Relaxed structures from a DFT study of a free-standing 1.86 nm thick (111) film of Cu (Fm-3m); 9 atomic layers, with 9 O atoms/nm² adsorbed in an ordered layer on the top face

They can include metastable forms, forms that only their symmetry keeps from distorting, and reference structures, such as a clean host or a free molecule. Many lattices were held, and may come from another functional.

A film (18 Cu and 1 O atoms), relaxed in PBEsol:
19
Lattice="3.7926 2.1896 0 -1.2642 2.1896 0 0 0 31.5" pbc="T T F"
Cu 0.004 1.47 7.575
Cu 2.532 1.47 7.575
Cu 1.263 0.737 9.609
Cu 2.527 2.926 9.612
Cu 1.245 2.186 11.664
Cu 3.775 2.187 11.662
Cu -0.041 1.444 13.72
Cu 2.49 1.445 13.719
Cu 1.201 0.702 15.777
Cu 2.465 2.891 15.784
Cu 1.168 2.142 17.838
Cu 3.701 2.145 17.846
Cu -0.118 1.399 19.917
Cu 2.408 1.398 19.889
Cu 2.381 2.842 21.948
Cu 1.147 0.67 21.955
Cu 3.631 2.104 23.954
Cu 1.217 2.171 24.181
O 1.039 0.608 25.177

A film (18 Cu and 1 O atoms), relaxed in PBEsol:
19
Lattice="3.7926 2.1896 0 -1.2642 2.1896 0 0 0 31.5" pbc="T T F"
Cu -0.005 1.463 7.575
Cu 2.523 1.463 7.575
Cu 1.264 0.736 9.608
Cu 2.528 2.925 9.609
Cu 0.004 0.007 11.659
Cu 1.267 2.195 11.659
Cu 0.015 1.467 13.718
Cu 1.281 3.657 13.717
Cu 0.036 2.928 15.774
Cu 2.564 2.928 15.778
Cu -1.209 2.197 17.833
Cu 1.317 2.194 17.837
Cu 0.063 1.459 19.892
Cu 1.338 3.653 19.896
Cu 0.077 2.92 21.914
Cu 2.612 2.924 21.975
Cu 1.367 2.207 23.941
Cu 2.523 4.333 24.117
O 0.143 1.499 25.135

A film (18 Cu and 1 O atoms), relaxed in PBEsol:
19
Lattice="3.7926 2.1896 0 -1.2642 2.1896 0 0 0 31.5" pbc="T T F"
Cu -0.006 1.456 7.541
Cu 2.524 1.457 7.543
Cu 1.261 0.728 9.576
Cu 2.526 2.918 9.576
Cu 1.259 2.186 11.629
Cu 3.786 2.186 11.629
Cu -0.007 1.456 13.689
Cu 2.52 1.455 13.69
Cu 2.528 2.919 15.75
Cu 1.263 0.729 15.753
Cu 0 0 17.814
Cu 1.267 2.191 17.81
Cu 0.003 1.461 19.876
Cu 2.522 1.456 19.873
Cu 2.527 2.918 21.895
Cu 1.271 0.734 21.959
Cu 0.025 0.014 23.924
Cu 1.18 2.141 24.109
O 2.595 1.498 25.123

A film (18 Cu and 1 O atoms, net moment 0.5 μB), relaxed in r2SCAN:
19
Lattice="3.7926 2.1896 0 -1.2642 2.1896 0 0 0 31.5" pbc="T T F"
Cu 0 1.459 7.5
Cu 2.529 1.46 7.5
Cu 1.265 0.73 9.549
Cu 2.529 2.92 9.547
Cu 1.265 2.19 11.61
Cu 3.792 2.189 11.61
Cu -0.001 1.459 13.679
Cu 2.527 1.459 13.682
Cu 2.53 2.92 15.748
Cu 1.265 0.73 15.75
Cu 1.265 2.19 17.819
Cu 3.792 2.189 17.821
Cu 0.004 1.462 19.891
Cu 2.523 1.456 19.89
Cu 2.526 2.918 21.921
Cu 1.266 0.731 21.984
Cu 0.016 0.009 23.964
Cu 1.161 2.13 24.143
O 2.584 1.492 25.152

A film (18 Cu and 1 O atoms), relaxed in r2SCAN:
19
Lattice="3.7926 2.1896 0 -1.2642 2.1896 0 0 0 31.5" pbc="T T F"
Cu -0.001 1.46 7.497
Cu 2.527 1.46 7.496
Cu 1.264 0.73 9.544
Cu 2.528 2.92 9.545
Cu 0 0.001 11.607
Cu 1.263 2.19 11.608
Cu -0.003 1.459 13.678
Cu 2.526 1.459 13.677
Cu 1.264 0.73 15.741
Cu 2.528 2.92 15.747
Cu 0.001 0.001 17.818
Cu 1.259 2.188 17.811
Cu -0.001 1.46 19.896
Cu 2.525 1.459 19.871
Cu 1.274 0.736 21.944
Cu 2.509 2.909 21.941
Cu 3.768 2.176 23.946
Cu 1.369 2.251 24.218
O 1.174 0.678 25.176

A film (18 Cu and 1 O atoms, net moment 0.6 μB), relaxed in r2SCAN:
19
Lattice="3.7926 2.1896 0 -1.2642 2.1896 0 0 0 31.5" pbc="T T F"
Cu -0.002 1.459 7.495
Cu 2.526 1.459 7.494
Cu 1.263 0.73 9.54
Cu 2.526 2.919 9.542
Cu -0.001 0 11.604
Cu 1.262 2.189 11.604
Cu -0.004 1.458 13.675
Cu 2.525 1.459 13.674
Cu 1.263 0.73 15.742
Cu 2.527 2.92 15.746
Cu 0 0 17.82
Cu 1.259 2.187 17.813
Cu -0.002 1.46 19.902
Cu 2.524 1.458 19.877
Cu 2.515 2.912 21.95
Cu 1.276 0.737 21.954
Cu 3.768 2.176 23.971
Cu 1.365 2.248 24.18
O 1.184 0.684 25.178
